Relaxed surfaces of BiAs3O6 (P212121)

Miller indices refer to the conventional cell with roughly a = 4.7 Å, b = 12.5 Å, c = 10.6 Å. A slab's termination, or an adsorbate's site, needn't be the most stable one. Unless it was free, the lattice is the bulk crystal's, which may come from another functional.

A (110) slab (36 As, 12 Bi and 72 O atoms), relaxed in r2SCAN+rVV10:
120
Lattice="10.5895 0 0 0 13.3322 0 0 0 26.2849" pbc="T T F"
As 7.52 7.823 7.148
O 5.796 7.285 7.18
As 0.339 0.871 7.298
O 1.88 13.254 7.42
As 2.148 7.484 7.518
O 0.804 6.375 7.597
Bi 5.617 1.217 7.671
O 7.557 0.307 7.842
O 3.438 6.325 7.997
As 3.045 3.572 8.117
O 9.779 8.827 8.128
O 0.805 2.322 8.154
O 8.215 6.588 8.169
Bi 4.887 10.265 8.312
O 4.451 12.821 8.323
O 7.085 9.156 8.363
As 10.287 10.468 8.42
O 3.459 1.779 8.535
O 4.841 3.845 8.481
As 8.329 3.699 8.643
O 10.129 0.028 8.689
As 5.008 6.795 8.747
As 2.856 0.095 8.907
Bi 10.092 6.932 9.194
O 1.774 8.112 9.184
O 2.963 10.66 9.162
O 8.735 11.064 9.182
As 8.48 0.357 9.33
O 4.566 8.412 9.343
O 9.728 4.512 9.386
O 8.846 2.17 9.464
O 2.337 4.025 9.646
O 6.002 1.749 9.664
O 7.121 4.188 9.873
As 7.664 9.852 9.928
O 0.486 10.208 10.043
O 6.157 10.84 10.001
As 5.514 3.415 10.126
Bi 0.513 3.024 10.22
As 2.141 9.546 10.252
As 7.444 6.273 11.604
O 5.727 5.729 11.744
Bi 5.829 12.74 11.716
As 0.327 12.518 11.801
O 0.823 4.831 11.889
As 2.285 5.877 11.891
O 1.887 11.616 11.981
O 7.735 11.873 12.209
O 3.594 0.244 12.504
O 0.83 0.724 12.518
As 3.191 2.057 12.512
O 9.784 7.272 12.456
O 3.44 4.71 12.59
O 8.201 5.057 12.618
O 4.49 11.221 12.628
Bi 4.797 8.749 12.706
O 7.039 7.618 12.81
As 10.289 8.89 12.938
As 8.327 2.121 13.006
O 4.907 2.38 12.981
As 4.994 5.274 13.347
O 10.202 11.784 13.304
As 3.033 12.042 13.279
O 1.744 6.546 13.475
Bi 10.092 5.415 13.579
O 9.785 2.942 13.657
O 2.906 9.106 13.667
O 8.735 9.453 13.695
O 6.124 0.108 13.767
O 8.889 0.587 13.781
O 4.49 6.892 13.829
As 8.486 12.106 13.773
O 2.441 2.291 14.076
O 7.182 2.548 14.304
As 7.58 8.287 14.394
O 6.118 9.332 14.396
As 5.621 1.646 14.484
O 0.432 8.434 14.541
Bi 0.534 1.423 14.569
As 2.15 7.891 14.681
As 7.436 4.618 16.033
Bi 5.807 11.14 16.065
O 5.781 3.955 16.242
As 0.22 10.748 16.159
O 0.863 3.324 16.284
As 2.37 4.312 16.357
O 1.826 9.976 16.412
O 7.631 10.139 16.639
O 0.708 12.415 16.621
O 3.552 11.994 16.821
O 9.861 5.752 16.942
O 4.434 9.652 16.899
As 3.186 0.475 16.955
O 3.44 3.1 17.103
O 8.258 3.504 17.123
O 7.069 6.052 17.101
Bi 4.797 7.231 17.091
As 8.151 0.737 17.378
As 10.302 7.368 17.538
O 4.834 0.804 17.596
As 3.034 10.465 17.642
O 10.136 10.319 17.804
O 8.754 12.385 17.75
As 4.993 3.696 17.865
O 1.79 5.008 17.922
O 9.746 1.343 17.962
Bi 10.181 3.899 17.973
O 2.92 7.576 18.116
O 6.1 11.842 18.131
O 4.484 5.337 18.157
As 8.34 10.592 18.168
O 8.733 7.838 18.288
O 2.262 0.525 18.443
Bi 0.322 12.947 18.614
O 6.099 7.789 18.688
As 7.442 6.679 18.767
O 7.175 0.91 18.865
As 5.634 13.293 18.987
As 2.226 6.34 19.137
O 0.502 6.879 19.104

A (011) slab (24 As, 8 Bi and 48 O atoms), relaxed in r2SCAN+rVV10 with the first 32 atoms held:
80
Lattice="4.7087 0 0 0 16.3619 0 0 0 29.7407" pbc="T T F"
O 0.693 7.216 11.823
O 3.709 9.429 11.972
As 2.393 10.589 12.021
O 0.426 4.247 12.199
Bi 2.608 14.305 12.292
O 0.926 1.685 13.001
O 3.354 16.062 13.286
O 4.283 13.497 13.458
As 0.327 7.465 13.563
O 2.696 11.324 13.646
As 0.363 3.278 13.676
O 1.522 6.164 13.943
O 1.428 8.826 13.884
As 4.346 11.883 14.175
O 2.013 3.71 14.313
As 4.67 15.923 14.438
As 2.316 5.193 15.303
O 4.367 1.044 15.428
As 1.992 9.233 15.566
O 3.877 14.952 15.797
O 3.783 12.29 15.857
As 2.717 1.476 16.065
O 0.342 9.792 16.095
As 2.682 13.651 16.178
O 1.929 7.619 16.282
O 0.999 5.054 16.454
O 3.28 3.069 16.74
Bi 0.254 6.811 17.449
O 2.78 0.507 17.541
As 0.038 10.528 17.719
O 1.355 11.687 17.769
O 3.047 13.9 17.918
O 3.724 8.32 7.709
O 3.91 5.555 7.806
As 2.795 9.917 7.94
As 2.689 6.825 8.148
O 1.897 1.009 8.275
O 0.285 3.135 8.304
As 1.999 2.71 8.63
O 3.113 12.874 8.591
O 4.324 10.65 8.721
As 2.962 14.632 8.762
O 1.256 14.72 9.068
As 4.33 4.541 9.246
O 2.181 9.478 9.479
Bi 0.391 0.237 9.624
O 1.16 5.29 9.625
As 4.369 12.173 9.682
O 3.13 6.917 9.89
Bi 4.561 8.59 10.179
O 1.594 2.454 10.438
O 3.688 14.645 10.467
O 3.231 11.944 11.091
O 1.745 0.014 11.273
Bi 2.072 5.468 11.563
As 2.329 1.579 11.888
As 4.683 3.176 17.853
Bi 4.426 15.648 18.178
O 4.099 4.74 18.468
O 0.876 9.172 18.65
O 3.949 2.301 19.303
O 1.333 6.471 19.274
Bi 2.207 12.526 19.562
O 0.776 14.199 19.851
Bi 2.746 4.517 20.117
As 2.015 8.943 20.059
O 3.514 15.826 20.115
O 4.536 11.639 20.261
As 1.976 0.213 20.495
O 3.611 6.396 20.673
As 0.608 6.484 20.978
O 1.97 10.466 21.019
As 4.353 2.044 21.111
O 0.759 8.243 21.149
O 2.639 1.619 21.437
O 4.251 3.746 21.466
As 0.335 14.291 21.593
As 0.441 11.199 21.801
O 1.555 15.561 21.935
O 1.37 12.796 22.032

A (010) slab (12 As, 4 Bi and 24 O atoms), relaxed in r2SCAN+rVV10:
40
Lattice="4.7087 0 0 0 10.5895 0 0 0 25.7833" pbc="T T F"
O 3.333 1.865 7.271
O 4.164 4.466 7.363
O 3.541 7.65 7.735
As 2.836 0.274 7.95
O 4.522 10.158 7.997
As 4.315 2.968 8.267
Bi 2.78 5.737 8.384
As 0.141 8.479 8.52
O 2.939 3.49 9.355
O 2.75 0.674 9.679
O 4.293 6.004 9.845
O 4.18 8.809 10.212
As 2.189 3.13 10.993
Bi 4.385 0.519 11.145
As 2.752 8.329 11.228
O 2.475 4.864 11.437
As 4.167 5.542 11.546
O 3.514 2.363 11.831
O 3.633 7.138 12.222
O 3.004 9.778 12.241
O 0.65 0.812 13.542
O 1.279 3.451 13.562
O 1.159 8.227 13.952
As 1.813 5.047 14.237
O 0.121 5.726 14.347
As 0.397 2.261 14.556
Bi 2.031 10.07 14.638
As 4.543 7.46 14.79
O 1.826 1.78 15.571
O 1.939 4.585 15.938
O 0.395 9.916 16.104
O 0.585 7.099 16.428
As 2.495 2.11 17.264
Bi 0.426 4.853 17.4
As 1.961 7.622 17.516
O 2.167 0.431 17.787
As 0.482 10.315 17.833
O 1.187 2.94 18.048
O 1.81 6.124 18.42
O 0.979 8.724 18.512

A (100) slab (36 As, 12 Bi and 72 O atoms), relaxed in r2SCAN+rVV10:
120
Lattice="10.5895 0 0 0 12.473 0 0 0 28.5092" pbc="T T F"
As 7.518 5.1 7.293
As 10.193 7.874 7.449
O 5.755 4.613 7.488
As 2.155 4.73 7.709
O 9.762 6.207 7.697
Bi 4.941 7.382 7.716
O 8.642 8.697 7.937
O 0.803 3.708 8.114
O 3.007 8.17 8.162
O 7.107 6.537 8.396
O 8.251 4.036 8.453
O 3.433 3.783 8.561
O 0.428 8.154 9.044
O 6.08 8.753 8.984
As 5.011 4.403 9.146
O 1.733 5.868 9.062
O 4.537 6.128 9.339
As 7.706 8.025 9.298
Bi 10.064 4.77 9.394
As 2.072 7.61 9.54
As 3.041 1.215 9.643
As 0.342 10.961 9.734
O 4.828 1.624 9.837
Bi 5.604 11.116 9.922
As 8.337 1.558 9.98
O 0.84 0.126 10.104
O 1.908 10.157 10.207
O 9.72 2.598 10.432
O 7.602 10.485 10.411
O 3.491 12.232 10.748
O 2.327 2.234 10.88
O 7.121 2.388 10.995
O 8.875 0.382 11.247
O 4.385 9.948 11.318
O 10.124 10.582 11.32
As 5.55 1.647 11.508
O 6.112 12.428 11.542
As 2.817 10.805 11.609
Bi 0.505 1.504 11.766
As 8.483 11.147 11.793
As 7.422 4.905 11.908
Bi 4.774 7.606 12.128
O 5.701 4.473 12.243
As 10.306 7.848 12.272
As 2.251 4.744 12.435
O 9.819 6.16 12.393
O 7.045 6.618 12.519
O 8.738 8.636 12.745
O 0.815 3.722 12.757
O 2.846 8.22 12.88
O 8.16 4.155 13.307
O 3.436 3.83 13.407
O 6.129 8.759 13.475
O 1.737 5.815 13.799
As 7.589 7.769 13.798
As 5.006 4.583 13.922
O 4.534 6.284 13.858
O 0.399 8.003 13.956
Bi 10.038 4.823 14.126
As 3.188 1.318 14.19
As 2.106 7.554 14.319
Bi 5.846 11.06 14.383
O 4.896 1.767 14.554
As 0.289 10.82 14.587
O 0.76 0.048 14.651
As 8.295 1.532 14.711
O 3.558 12.051 14.71
O 9.755 2.522 15.034
O 1.859 10.067 15.102
O 7.724 10.391 15.202
O 2.449 1.983 15.63
O 7.146 2.399 15.765
O 4.48 9.959 15.752
O 8.839 0.381 15.99
As 3.044 10.981 16.074
O 6.065 12.397 16.116
As 5.579 1.611 16.237
O 10.183 10.71 16.266
Bi 0.521 1.369 16.381
As 8.462 11.141 16.601
As 7.401 4.91 16.716
Bi 4.79 7.741 16.743
As 2.478 4.569 16.9
O 9.772 6.192 16.967
As 10.334 7.883 17.002
O 0.91 3.711 17.191
O 5.761 4.346 17.189
O 7.009 6.618 17.262
O 8.763 8.625 17.514
O 2.967 8.47 17.629
O 1.804 5.995 17.761
O 8.282 4.249 18.098
O 6.165 8.834 18.077
O 3.387 3.921 18.303
O 4.455 6.363 18.405
As 7.547 7.795 18.529
Bi 10.28 4.879 18.587
O 0.467 7.86 18.672
As 4.952 4.725 18.775
As 2.254 7.452 18.867
As 3.223 1.374 18.969
Bi 5.82 11.007 19.116
As 8.178 1.789 19.211
O 0.758 12.365 19.17
As 0.284 10.639 19.364
O 3.562 12.105 19.447
O 4.867 1.917 19.465
O 9.804 2.516 19.525
O 1.862 10.019 19.948
O 8.777 0.301 20.113
O 7.633 10.272 20.056
O 2.288 1.934 20.347
O 4.491 9.944 20.396
O 7.242 2.46 20.572
Bi 0.354 1.145 20.793
As 3.14 10.967 20.8
O 6.123 12.444 20.812
O 10.13 10.849 21.021
As 5.691 1.638 21.06
As 8.367 11.337 21.216

A (120) slab (36 As, 12 Bi and 72 O atoms), relaxed in r2SCAN+rVV10 with the first 50 atoms held:
120
Lattice="10.5895 0 0 0 15.629 0 0 0 27.4423" pbc="T T F"
O 7.65 11.93 11.247
O 4.469 6.681 11.399
O 4.486 11.179 11.51
O 2.94 8.891 11.903
O 8.717 9.201 12.045
O 0.826 13.983 12.078
O 3.55 13.415 12.159
O 10.152 11.608 12.274
As 2.152 7.418 12.44
As 7.591 7.875 12.424
As 2.999 11.707 12.367
O 0.438 7.992 12.493
As 3.143 15.186 12.502
O 0.809 2.53 12.616
O 6.103 8.843 12.697
O 5.732 3.381 12.819
As 8.437 11.816 12.811
As 2.296 3.498 12.889
As 7.447 3.955 12.873
As 8.294 15.295 12.946
O 4.857 15.394 13.039
O 6.121 13.019 13.234
O 8.845 13.587 13.154
O 3.422 2.172 13.268
O 8.235 2.482 13.41
O 9.781 0.194 13.802
O 9.764 4.692 13.914
O 2.355 15.072 14.065
As 4.968 2.454 14.186
Bi 0.459 14.067 14.241
As 5.622 14.334 14.306
O 7.168 15.294 14.325
Bi 10.13 2.589 14.425
O 7.039 4.77 14.482
O 1.744 3.765 14.589
Bi 4.835 5.947 14.646
O 1.873 8.871 14.746
As 0.327 9.831 14.765
Bi 5.754 10.097 14.83
As 10.262 6.082 14.885
O 7.65 9.093 15.005
O 4.469 3.844 15.157
O 4.486 8.342 15.268
O 2.94 6.053 15.661
O 8.717 6.363 15.803
O 0.826 11.145 15.836
O 3.55 10.577 15.917
O 10.152 8.771 16.032
As 2.999 8.869 16.125
As 7.591 5.038 16.182
O 1.788 14.521 7.118
As 0.233 15.433 7.176
Bi 5.6 0.151 7.522
O 7.52 14.814 7.563
O 4.372 14.07 7.87
O 3.379 0.743 8.195
O 0.664 1.045 8.336
O 10.033 14.274 8.34
As 2.853 14.667 8.54
As 3.037 2.522 8.648
O 0.783 5.234 8.942
O 5.732 6.259 9.006
As 8.406 14.5 9.025
O 4.803 2.621 9.114
As 7.468 6.784 9.122
As 8.281 2.271 9.218
As 2.156 6.291 9.15
O 3.408 5.035 9.481
O 5.864 0.218 9.615
O 8.178 5.266 9.627
O 8.753 0.559 9.655
O 9.692 2.861 10.124
O 2.321 2.286 10.232
O 9.666 7.402 10.269
As 4.962 5.315 10.35
Bi 0.48 1.203 10.496
As 5.453 1.688 10.54
O 7.08 2.464 10.525
Bi 10.082 5.287 10.649
O 7.018 7.608 10.724
O 1.722 6.581 10.874
Bi 4.839 8.734 10.903
O 1.886 11.71 10.979
As 0.348 12.646 11.009
As 10.234 8.833 11.093
Bi 5.752 12.938 11.151
As 2.138 4.589 16.178
O 0.449 5.182 16.275
O 6.105 5.949 16.441
As 3.169 12.342 16.358
O 5.754 0.424 16.524
O 0.797 15.369 16.464
As 7.413 1.134 16.55
As 8.417 8.949 16.568
As 2.293 0.68 16.805
As 8.24 12.482 16.834
O 8.861 10.773 16.883
O 6.181 10.247 16.965
O 4.846 12.556 16.984
O 3.419 14.948 17.071
O 8.238 15.373 17.234
O 9.78 12.984 17.626
O 9.863 1.986 17.73
Bi 0.396 11.194 17.881
O 2.314 12.148 17.878
O 6.99 2.124 18.038
As 4.965 15.292 17.963
As 5.659 11.417 18.148
Bi 10.119 15.53 18.244
O 7.19 12.382 18.271
Bi 4.758 3.212 18.391
O 1.756 0.809 18.535
O 4.421 1.157 18.715
As 10.246 3.342 18.82
O 2.845 3.256 19.392
O 8.656 3.566 19.613
As 7.439 2.272 19.809
As 2.136 1.815 20.06
O 0.412 2.331 20.144
O 6.028 3.259 20.098
